Relaxed structures from a DFT study of the aqueous equilibrium [Si(C6H4O2)(OH)3]⁻ ⇌ [SiO(C6H4O2)(OH)2]²⁻ + H⁺; ligand, in any protonation state: catecholate

They can include metastable forms and fragments. Learned potentials proposed many of the starting structures.

A dissolved species (6 C, 6 H, 5 O and 1 Si atoms, charge -2, singlet), relaxed in B3LYP-D4 in a continuum of water:
18
pbc="F F F"
Si 1.787 -1.702 0.995
O -0.59 -1.72 -1.377
C -0.811 -0.515 -0.887
C -1.487 0.487 -1.629
C -1.72 1.767 -1.119
C -1.282 2.106 0.166
C -0.613 1.139 0.929
C -0.381 -0.144 0.43
O 0.237 -1.073 1.24
H -1.827 0.225 -2.636
H -2.245 2.505 -1.733
H -1.455 3.105 0.573
H -0.26 1.37 1.938
O 2.209 -2.617 2.198
O 1.729 -2.393 -0.503
O 2.786 -0.371 0.763
H 0.817 -2.209 -0.928
H 3.107 0.04 1.578

A dissolved species (6 C, 8 H, 6 O and 1 Si atoms, charge -2, singlet), relaxed in B3LYP-D4 in a continuum of water:
21
pbc="F F F"
Si 1.64 -0.068 1.55
O -1.501 1.527 0.994
C -1.472 0.759 -0.08
C -2.241 1.047 -1.234
C -2.222 0.229 -2.37
C -1.425 -0.919 -2.393
C -0.649 -1.231 -1.265
C -0.652 -0.423 -0.122
O 0.07 -0.786 0.971
H -2.869 1.944 -1.214
H -2.835 0.493 -3.237
H -1.403 -1.569 -3.272
H -0.023 -2.128 -1.256
O 3.198 0.465 2.21
O 1.687 -1.338 2.676
O 2.288 -0.305 -0.007
O 0.936 1.412 1.888
H 3.349 1.404 2.041
H 0.931 -1.928 2.548
H 3.222 -0.055 -0.027
H -0.03 1.472 1.601

A dissolved species (6 C, 6 H, 5 O and 1 Si atoms, charge -2, singlet), relaxed in B3LYP-D4 in a continuum of water:
18
pbc="F F F"
Si -0.21 -0.506 -2.494
O -2.069 -0.634 0.309
C -0.941 -0.199 0.839
C -0.652 -0.342 2.219
C 0.539 0.121 2.786
C 1.504 0.749 1.991
C 1.252 0.906 0.621
C 0.063 0.452 0.047
O -0.168 0.683 -1.292
H -1.405 -0.832 2.844
H 0.713 -0.011 3.859
H 2.439 1.112 2.424
H 1.982 1.397 -0.029
O -1.422 -1.519 -2.012
O -0.842 0.338 -3.795
O 1.183 -1.172 -2.794
H -1.783 -1.217 -1.104
H -0.183 0.673 -4.419

A dissolved species (6 C, 6 H, 5 O and 1 Si atoms, charge -2, singlet), relaxed in B3LYP-D4 in a continuum of water:
18
pbc="F F F"
Si -2.208 -1.665 0.047
O -0.715 0.276 1.655
C 0.17 0.483 0.696
C 1.26 1.374 0.862
C 2.208 1.604 -0.14
C 2.102 0.942 -1.367
C 1.038 0.054 -1.568
C 0.085 -0.183 -0.573
O -0.922 -1.067 -0.865
H 1.34 1.89 1.824
H 3.03 2.302 0.043
H 2.834 1.109 -2.161
H 0.929 -0.478 -2.518
O -3.039 -2.706 -0.778
O -3.089 -0.323 0.519
O -1.515 -2.3 1.432
H -1.06 -1.534 1.857
H -2.448 0.222 1.036

A dissolved species with 12 outer waters (6 C, 30 H, 17 O and 1 Si atoms, charge -2, singlet), relaxed in B3LYP-D4 in a continuum of water:
54
pbc="F F F"
Si 0.017 0.411 0.735
O -1.871 0.177 -2.004
C -2.447 1.26 -1.485
C -3.197 2.157 -2.276
C -3.79 3.301 -1.734
C -3.655 3.587 -0.371
C -2.92 2.711 0.439
C -2.32 1.57 -0.099
O -1.627 0.723 0.736
H -3.3 1.935 -3.342
H -4.36 3.972 -2.382
H -4.115 4.478 0.063
H -2.799 2.903 1.509
O 0.295 -0.78 1.748
O 0.396 0.107 -0.839
O 0.811 1.805 1.121
H -0.442 0.061 -1.42
H 1.269 1.866 2.005
O 2.113 1.829 3.465
H 1.563 1.144 3.913
H 2.912 1.338 3.144
O 4.304 0.937 -0.287
H 3.798 0.195 -0.712
H 5.192 0.889 -0.669
O -2.372 -2.296 -1.052
H -2.193 -1.355 -1.324
H -1.619 -2.556 -0.476
O -2.304 -3.501 -3.485
H -2.291 -3.125 -2.565
H -1.408 -3.841 -3.627
O 2.787 -1 -1.455
H 2.744 -1.874 -1.009
H 1.894 -0.606 -1.293
O 0.362 -0.16 4.331
H 0.789 -0.9 4.786
H 0.29 -0.447 3.373
O 4.207 0.367 2.43
H 3.721 -0.496 2.398
H 4.289 0.619 1.48
O 2.665 -1.887 2.33
H 1.797 -1.447 2.109
H 2.812 -2.489 1.575
O -2.45 -0.794 -4.444
H -2.412 -1.752 -4.243
H -2.256 -0.367 -3.566
O 0.044 4.12 -0.194
H -0.918 4.003 -0.24
H 0.352 3.32 0.292
O 2.409 -3.404 -0.07
H 1.435 -3.413 0.112
H 2.629 -4.288 -0.4
O -0.227 -3.077 0.601
H -0.059 -2.217 1.106
H -0.545 -3.711 1.262

A dissolved species with 12 outer waters (6 C, 32 H, 18 O and 1 Si atoms, charge -2, singlet), relaxed in B3LYP-D4 in a continuum of water:
57
pbc="F F F"
Si 0.156 -0.213 -0.135
O -3.081 1.232 -0.183
C -3.083 0.661 -1.395
C -3.951 1.094 -2.416
C -3.95 0.498 -3.683
C -3.075 -0.557 -3.957
C -2.204 -1.005 -2.955
C -2.19 -0.417 -1.684
O -1.379 -0.902 -0.711
H -4.639 1.915 -2.193
H -4.638 0.861 -4.453
H -3.067 -1.032 -4.942
H -1.517 -1.834 -3.146
O 1.755 0.382 0.406
O 0.238 -1.472 0.998
O 0.789 -0.362 -1.697
O -0.561 1.218 0.388
H 1.738 0.789 1.283
H -0.618 -1.94 1.153
H 1.653 0.066 -1.829
H -1.563 1.237 0.247
O 1.432 -3.034 -2.27
H 1.737 -3.27 -1.365
H 1.153 -2.098 -2.166
O -0.313 3.716 -0.782
H -1.271 3.906 -0.68
H -0.238 2.816 -0.393
O 1.063 -0.626 3.484
H 0.737 0.301 3.426
H 0.797 -1.008 2.612
O -3.728 -0.431 1.769
H -3.474 0.207 1.034
H -3.604 0.068 2.589
O 3.776 -0.932 3.526
H 2.797 -0.765 3.547
H 4.179 -0.109 3.84
O 5.566 -0.12 -1.066
H 5.064 -0.543 -0.324
H 6.238 0.429 -0.635
O 3.897 -1.233 0.77
H 4.001 -1.15 1.747
H 3.101 -0.664 0.583
O 3.233 1.404 -1.626
H 4.086 0.928 -1.53
H 2.76 1.202 -0.783
O 2.153 -3.391 0.447
H 1.407 -2.793 0.688
H 2.924 -2.787 0.54
O -2.144 -2.661 1.72
H -2.064 -2.964 2.637
H -2.727 -1.859 1.765
O -3.112 3.873 -0.371
H -3.167 2.875 -0.269
H -3.313 4.227 0.508
O -0.057 1.901 2.968
H -0.257 1.714 2.013
H 0.553 2.654 2.952
